Relaxed structures from a DFT study of the aqueous cleavage of the Si-N bond of Si(NHSiH3)2(OH)-NHSiH3 (a cluster model of silicon nitride) by F⁻ with NH4⁺; 3 further explicit waters, its parts already together

They can include metastable forms and fragments. Learned potentials proposed many of the starting structures.

The reactants' complex (1 F, 23 H, 4 N, 4 O and 4 Si atoms, singlet), relaxed in B3LYP-D4 in a continuum of water:
36
pbc="F F F"
O -0.822 0.704 -1.416
Si -0.427 -0.643 -0.556
N -0.114 -1.977 -1.594
Si 1.234 -3.055 -1.502
N -1.757 -1.041 0.452
Si -2.466 -2.606 0.646
N 0.967 -0.403 0.418
Si 1.12 -0.772 2.096
F 1.071 2.294 -1.906
N 1.178 3.079 0.617
O 3.135 0.711 -1.541
O -2.85 2.177 -0.357
O -1.283 2.483 1.877
H -0.074 1.341 -1.661
H -0.745 -2.12 -2.383
H 0.996 -4.162 -2.463
H 1.392 -3.624 -0.14
H 2.525 -2.404 -1.858
H -2.203 -0.283 0.969
H -1.446 -3.634 0.972
H -3.442 -2.524 1.762
H -3.187 -3.074 -0.568
H 1.804 -0.039 -0.048
H 0.787 -2.187 2.401
H 2.529 -0.517 2.489
H 0.239 0.069 2.952
H 1.14 2.798 -0.405
H 0.279 2.835 1.097
H 1.951 2.588 1.076
H 1.34 4.088 0.696
H 2.368 1.305 -1.757
H 3.013 -0.072 -2.098
H -2.152 1.666 -0.839
H -2.941 3.009 -0.845
H -1.91 2.38 1.119
H -1.248 1.61 2.298

The products' complex (1 F, 23 H, 4 N, 4 O and 4 Si atoms, singlet), relaxed in B3LYP-D4 in a continuum of water:
36
pbc="F F F"
O -0.698 0.106 -1.322
Si -1.699 -0.448 -0.224
N -1.149 -1.915 0.501
Si -0.015 -3.069 -0.126
N -2.027 0.727 0.99
Si -1.932 2.451 0.842
N 1.067 -0.387 2.324
Si 0.576 0.776 3.518
F -3.141 -0.806 -0.927
N 1.709 0.828 -0.273
O 0.689 -1.027 -3.272
O -1.266 2.062 -3.061
O 3.174 -0.816 -2.144
H 1.777 -1.056 2.625
H -1.735 -2.277 1.257
H 0.034 -4.21 0.821
H -0.386 -3.581 -1.473
H 1.336 -2.468 -0.239
H -2.511 0.397 1.827
H -2.856 2.989 -0.196
H -2.299 3.048 2.148
H -0.565 2.885 0.462
H 0.313 -0.9 1.854
H 1.704 0.933 4.47
H -0.644 0.38 4.272
H 0.305 2.088 2.882
H 0.763 0.648 -0.716
H 1.916 1.83 -0.255
H 2.421 0.323 -0.834
H 1.67 0.453 0.704
H 0.11 -0.654 -2.544
H 0.369 -1.929 -3.421
H -1.99 2.58 -2.678
H -1.087 1.345 -2.392
H 2.314 -0.943 -2.62
H 3.75 -0.365 -2.779

An intermediate (1 F, 23 H, 4 N, 4 O and 4 Si atoms, singlet), relaxed in B3LYP-D4 in a continuum of water:
36
pbc="F F F"
O -0.62 0.924 0.317
Si 0.378 0.046 -0.702
N 0.543 -1.654 -0.407
Si -0.435 -2.901 -1.086
N 1.26 0.896 -1.933
Si 0.717 1.183 -3.545
N 1.849 0.428 0.631
Si 1.769 2.06 1.373
F -0.895 -0.267 -1.842
N -2.477 2.468 -0.887
O -2.273 -0.61 1.826
O -0.72 -2.624 2.794
O 1.752 -1.466 2.822
H -3.307 1.939 -1.166
H 1.234 -1.975 0.266
H 0.041 -4.187 -0.509
H -1.88 -2.773 -0.759
H -0.326 -3.009 -2.564
H 2.184 1.267 -1.726
H 1.783 1.973 -4.222
H -0.538 1.977 -3.618
H 0.508 -0.054 -4.343
H 2.767 0.252 0.207
H 0.861 2.009 2.533
H 3.138 2.39 1.842
H 1.355 3.06 0.37
H -1.332 1.486 -0.143
H 1.785 -0.264 1.408
H -2.805 3.257 -0.325
H -2.079 2.859 -1.744
H -2.905 -0.974 1.188
H -1.658 -0.052 1.281
H -1.064 -2.856 3.67
H -1.324 -1.912 2.457
H 0.856 -1.887 2.864
H 1.855 -1.009 3.67
